Relaxed structures: Fd-3m C(111) on F-43m InP(111)A

12 cells of C(111) on 4 of InP(111)A, with [11-2] along [10-1]; the film is strained by −4.5% and −4.5% in the plane and +0.2% along its normal. The learned potential PET-MAD placed the film on the substrate, for up to three pairs of terminations. DFT then relaxed up to 6 Å on each side of the interface, with the rest of the substrate held and the rest of the film rigid, and the same atoms of each slab alone.

The interface (C168H12In28P28), relaxed in r2SCAN+rVV10:
236
Lattice="8.3241 0 0 4.162 7.2089 0 0 0 51.2" pbc="T T F"
In 2.091 1.188 6.66
P 10.403 6.005 7.738
P 8.444 2.329 7.947
P 4.055 2.339 7.955
P 6.247 6.135 7.959
In 6.249 3.601 8.472
In 10.407 3.769 8.881
In 8.472 7.127 8.886
In 12.339 7.119 8.883
P 6.243 3.603 11.166
P 2.084 3.61 11.411
P 4.159 7.205 11.41
P 8.328 7.207 11.412
In 2.081 1.202 12.18
In 6.243 1.202 12.18
In 4.162 4.806 12.18
In 8.324 4.806 12.18
P 2.081 1.202 14.728
P 6.243 1.202 14.728
P 4.162 4.806 14.728
P 8.324 4.806 14.728
In 4.162 2.403 15.578
In 8.324 2.403 15.578
In 6.243 6.007 15.578
In 10.405 6.007 15.578
P 4.162 2.403 18.127
P 8.324 2.403 18.127
P 6.243 6.007 18.127
P 10.405 6.007 18.127
In 0 0 18.976
In 4.162 0 18.976
In 2.081 3.604 18.976
In 6.243 3.604 18.976
P 0 0 21.525
P 4.162 0 21.525
P 2.081 3.604 21.525
P 6.243 3.604 21.525
In 2.081 1.202 22.375
In 6.243 1.202 22.375
In 4.162 4.806 22.375
In 8.324 4.806 22.375
P 6.281 1.195 24.948
P 1.933 1.278 24.94
P 4.215 4.752 24.926
P 8.261 4.856 24.906
In 4.11 2.309 25.724
In 10.422 5.957 25.656
In 6.213 6.124 25.83
In 8.239 2.514 25.983
In 4.421 1.352 28.36
In 10.452 4.999 28.37
In 6.523 5.309 28.411
P 8.409 3.6 28.576
P 6.674 0.253 28.677
P 4.364 3.908 28.707
P 1.484 1.365 29.22
C 6.391 0.145 30.593
C 4.284 1.335 30.614
C 4.277 3.747 30.596
C 8.443 3.727 30.591
C 10.519 4.93 30.631
C 6.372 4.972 30.623
C 2.159 0.199 30.695
C 8.52 1.331 30.702
C 2.17 2.477 30.683
C 6.368 2.531 30.701
C 4.277 6.134 30.732
C 8.441 6.15 30.712
C 3.578 0.144 31.064
C 7.77 0.135 31.118
C 5.671 1.334 31.096
C 3.586 2.525 31.088
C 7.76 2.529 31.081
C 5.68 3.749 31.081
C 9.826 3.725 31.094
C 3.575 4.936 31.115
C 7.753 4.943 31.095
C 9.836 6.146 31.08
C 5.66 6.155 31.094
C 1.513 1.341 31.356
C 3.583 0.132 32.704
C 7.752 0.142 32.709
C 5.667 1.334 32.693
C 3.585 2.538 32.684
C 7.751 2.542 32.704
C 5.665 3.741 32.687
C 9.825 3.737 32.691
C 3.58 4.939 32.7
C 7.753 4.935 32.694
C 5.662 6.145 32.711
C 9.834 6.147 32.695
C 1.507 1.341 32.8
C 0.808 0.13 33.248
C 4.972 0.135 33.203
C 2.905 1.335 33.24
C 7.053 1.341 33.21
C 4.973 2.538 33.202
C 9.131 2.55 33.245
C 2.891 3.737 33.208
C 7.052 3.742 33.206
C 4.971 4.939 33.208
C 9.138 4.942 33.205
C 7.053 6.138 33.206
C 11.218 6.145 33.212
C 0.812 0.132 34.766
C 4.974 0.132 34.766
C 2.893 1.334 34.766
C 7.055 1.334 34.766
C 4.974 2.535 34.766
C 9.136 2.535 34.766
C 2.893 3.737 34.766
C 7.055 3.737 34.766
C 4.974 4.938 34.766
C 9.136 4.938 34.766
C 7.055 6.14 34.766
C 11.217 6.14 34.766
C 2.2 0.132 35.286
C 6.362 0.132 35.286
C 4.281 1.334 35.286
C 8.443 1.334 35.286
C 2.2 2.535 35.286
C 6.362 2.535 35.286
C 4.281 3.737 35.286
C 8.443 3.737 35.286
C 6.362 4.938 35.286
C 10.524 4.938 35.286
C 4.281 6.14 35.286
C 8.443 6.14 35.286
C 2.2 0.132 36.825
C 6.362 0.132 36.825
C 4.281 1.334 36.825
C 8.443 1.334 36.825
C 2.2 2.535 36.825
C 6.362 2.535 36.825
C 4.281 3.737 36.825
C 8.443 3.737 36.825
C 6.362 4.938 36.825
C 10.524 4.938 36.825
C 4.281 6.14 36.825
C 8.443 6.14 36.825
C 3.587 0.132 37.344
C 7.749 0.132 37.344
C 1.506 1.334 37.344
C 5.668 1.334 37.344
C 3.587 2.535 37.344
C 7.749 2.535 37.344
C 5.668 3.737 37.344
C 9.83 3.737 37.344
C 3.587 4.938 37.344
C 7.749 4.938 37.344
C 5.668 6.14 37.344
C 9.83 6.14 37.344
C 3.587 0.132 38.883
C 7.749 0.132 38.883
C 1.506 1.334 38.883
C 5.668 1.334 38.883
C 3.587 2.535 38.883
C 7.749 2.535 38.883
C 5.668 3.737 38.883
C 9.83 3.737 38.883
C 3.587 4.938 38.883
C 7.749 4.938 38.883
C 5.668 6.14 38.883
C 9.83 6.14 38.883
C 0.812 0.132 39.402
C 4.974 0.132 39.402
C 2.893 1.334 39.402
C 7.055 1.334 39.402
C 4.974 2.535 39.402
C 9.136 2.535 39.402
C 2.893 3.737 39.402
C 7.055 3.737 39.402
C 4.974 4.938 39.402
C 9.136 4.938 39.402
C 7.055 6.14 39.402
C 11.217 6.14 39.402
C 0.813 0.132 40.94
C 4.975 0.132 40.94
C 2.894 1.333 40.94
C 7.056 1.333 40.94
C 4.975 2.535 40.94
C 9.137 2.535 40.94
C 2.894 3.736 40.94
C 7.056 3.736 40.94
C 4.975 4.938 40.94
C 9.137 4.938 40.94
C 7.056 6.139 40.94
C 11.218 6.139 40.94
C 2.2 0.132 41.461
C 6.362 0.132 41.461
C 4.281 1.334 41.461
C 8.443 1.334 41.461
C 2.2 2.535 41.461
C 6.362 2.535 41.461
C 4.281 3.737 41.461
C 8.443 3.737 41.461
C 6.362 4.938 41.461
C 10.524 4.938 41.461
C 4.281 6.14 41.461
C 8.443 6.14 41.461
C 2.201 0.132 43.004
C 6.363 0.132 43.004
C 4.282 1.334 43.004
C 8.444 1.334 43.004
C 2.201 2.535 43.004
C 6.363 2.535 43.004
C 4.282 3.737 43.004
C 8.444 3.737 43.004
C 6.363 4.938 43.004
C 10.525 4.938 43.004
C 4.282 6.14 43.004
C 8.444 6.14 43.004
C 3.588 0.132 43.498
C 7.75 0.132 43.498
C 1.507 1.334 43.498
C 5.669 1.334 43.498
C 3.588 2.535 43.498
C 7.75 2.535 43.498
C 5.669 3.737 43.498
C 9.831 3.737 43.498
C 3.588 4.938 43.498
C 7.75 4.938 43.498
C 5.669 6.14 43.498
C 9.831 6.14 43.498
H 3.589 0.133 44.599
H 7.752 0.133 44.599
H 1.508 1.335 44.599
H 5.671 1.335 44.599
H 3.59 2.536 44.599
H 7.751 2.536 44.599
H 5.671 3.738 44.599
H 9.832 3.738 44.599
H 3.589 4.939 44.599
H 7.751 4.939 44.599
H 5.67 6.141 44.599
H 9.832 6.141 44.599

The strained slab of Fd-3m C(111) alone (C168H12), relaxed in r2SCAN+rVV10:
180
Lattice="8.3241 0 0 4.162 7.2089 0 0 0 28" pbc="T T F"
C 5.939 0.523 7.008
C 7.35 0.527 7.008
C 1.106 1.728 7.007
C 8.019 1.724 7.008
C 1.774 2.924 7.009
C 3.186 2.929 7.008
C 3.854 4.126 7.008
C 5.266 4.13 7.011
C 5.936 5.327 7.01
C 7.348 5.332 7.007
C 8.018 6.529 7.006
C 9.431 6.535 7.009
C 3.222 0.441 7.76
C 1.743 0.609 7.772
C 5.303 1.643 7.762
C 3.823 1.808 7.772
C 7.383 2.843 7.763
C 5.904 3.009 7.774
C 9.465 4.046 7.763
C 7.985 4.21 7.772
C 3.221 5.248 7.761
C 10.065 5.413 7.774
C 5.303 6.45 7.761
C 3.823 6.615 7.774
C 1.462 1.088 9.307
C 5.577 1.177 9.279
C 3.543 2.291 9.306
C 7.659 2.375 9.278
C 5.626 3.493 9.306
C 9.741 3.578 9.278
C 7.706 4.693 9.307
C 3.497 4.782 9.279
C 9.784 5.896 9.306
C 5.578 5.982 9.279
C 11.866 7.096 9.307
C 7.658 7.184 9.278
C 6.986 1.136 9.728
C 9.069 2.337 9.727
C 2.826 3.54 9.728
C 4.907 4.74 9.728
C 6.988 5.942 9.727
C 9.067 7.144 9.728
C 2.823 1.137 9.882
C 4.904 2.34 9.881
C 6.986 3.537 9.881
C 9.067 4.74 9.882
C 11.145 5.943 9.881
C 4.903 7.143 9.882
C 2.824 1.135 11.365
C 6.986 1.135 11.365
C 4.905 2.336 11.365
C 9.068 2.336 11.365
C 2.824 3.538 11.365
C 6.986 3.538 11.365
C 4.905 4.739 11.365
C 9.068 4.739 11.365
C 6.986 5.941 11.365
C 11.149 5.941 11.365
C 4.905 7.142 11.365
C 9.067 7.142 11.365
C 4.212 1.135 11.884
C 8.374 1.135 11.884
C 2.131 2.336 11.884
C 6.293 2.336 11.884
C 4.212 3.538 11.884
C 8.374 3.538 11.884
C 6.293 4.739 11.884
C 10.455 4.739 11.884
C 4.212 5.941 11.884
C 8.374 5.941 11.884
C 6.293 7.142 11.884
C 10.455 7.142 11.884
C 4.212 1.135 13.423
C 8.374 1.135 13.423
C 2.131 2.336 13.423
C 6.293 2.336 13.423
C 4.212 3.538 13.423
C 8.374 3.538 13.423
C 6.293 4.739 13.423
C 10.455 4.739 13.423
C 4.212 5.941 13.423
C 8.374 5.941 13.423
C 6.293 7.142 13.423
C 10.455 7.142 13.423
C 1.437 1.135 13.943
C 5.599 1.135 13.943
C 3.518 2.336 13.943
C 7.68 2.336 13.943
C 5.599 3.538 13.943
C 9.761 3.538 13.943
C 3.518 4.739 13.943
C 7.68 4.739 13.943
C 5.599 5.941 13.943
C 9.761 5.941 13.943
C 7.68 7.142 13.943
C 11.842 7.142 13.943
C 1.437 1.135 15.481
C 5.599 1.135 15.481
C 3.518 2.336 15.481
C 7.68 2.336 15.481
C 5.599 3.538 15.481
C 9.761 3.538 15.481
C 3.518 4.739 15.481
C 7.68 4.739 15.481
C 5.599 5.941 15.481
C 9.761 5.941 15.481
C 7.68 7.142 15.481
C 11.842 7.142 15.481
C 2.825 1.135 16.001
C 6.986 1.135 16.001
C 4.905 2.336 16.001
C 9.068 2.336 16.001
C 2.825 3.538 16.001
C 6.986 3.538 16.001
C 4.905 4.739 16.001
C 9.068 4.739 16.001
C 6.986 5.941 16.001
C 11.149 5.941 16.001
C 4.905 7.142 16.001
C 9.067 7.142 16.001
C 2.825 1.135 17.539
C 6.987 1.135 17.539
C 4.906 2.336 17.539
C 9.068 2.336 17.539
C 2.825 3.538 17.539
C 6.987 3.538 17.539
C 4.906 4.739 17.539
C 9.068 4.739 17.539
C 6.987 5.94 17.539
C 11.149 5.94 17.539
C 4.906 7.142 17.539
C 9.068 7.142 17.539
C 4.212 1.135 18.059
C 8.374 1.135 18.059
C 2.131 2.336 18.059
C 6.293 2.336 18.059
C 4.212 3.538 18.059
C 8.374 3.538 18.059
C 6.293 4.739 18.059
C 10.455 4.739 18.059
C 4.212 5.941 18.059
C 8.374 5.941 18.059
C 6.293 7.142 18.059
C 10.455 7.142 18.059
C 4.213 1.135 19.602
C 8.375 1.135 19.602
C 2.132 2.336 19.602
C 6.294 2.336 19.602
C 4.213 3.538 19.602
C 8.375 3.538 19.602
C 6.294 4.739 19.602
C 10.456 4.739 19.602
C 4.213 5.941 19.602
C 8.375 5.941 19.602
C 6.294 7.142 19.602
C 10.456 7.142 19.602
C 1.438 1.135 20.097
C 5.6 1.135 20.097
C 3.519 2.336 20.097
C 7.681 2.336 20.097
C 5.6 3.538 20.097
C 9.762 3.538 20.097
C 3.519 4.739 20.097
C 7.681 4.739 20.097
C 5.6 5.941 20.097
C 9.762 5.941 20.097
C 7.681 7.142 20.097
C 11.843 7.142 20.097
H 1.439 1.136 21.198
H 5.602 1.136 21.198
H 3.521 2.337 21.198
H 7.683 2.337 21.198
H 5.602 3.539 21.198
H 9.764 3.539 21.198
H 3.521 4.74 21.198
H 7.683 4.74 21.198
H 5.602 5.942 21.198
H 9.764 5.942 21.198
H 7.683 7.143 21.198
H 11.845 7.143 21.198
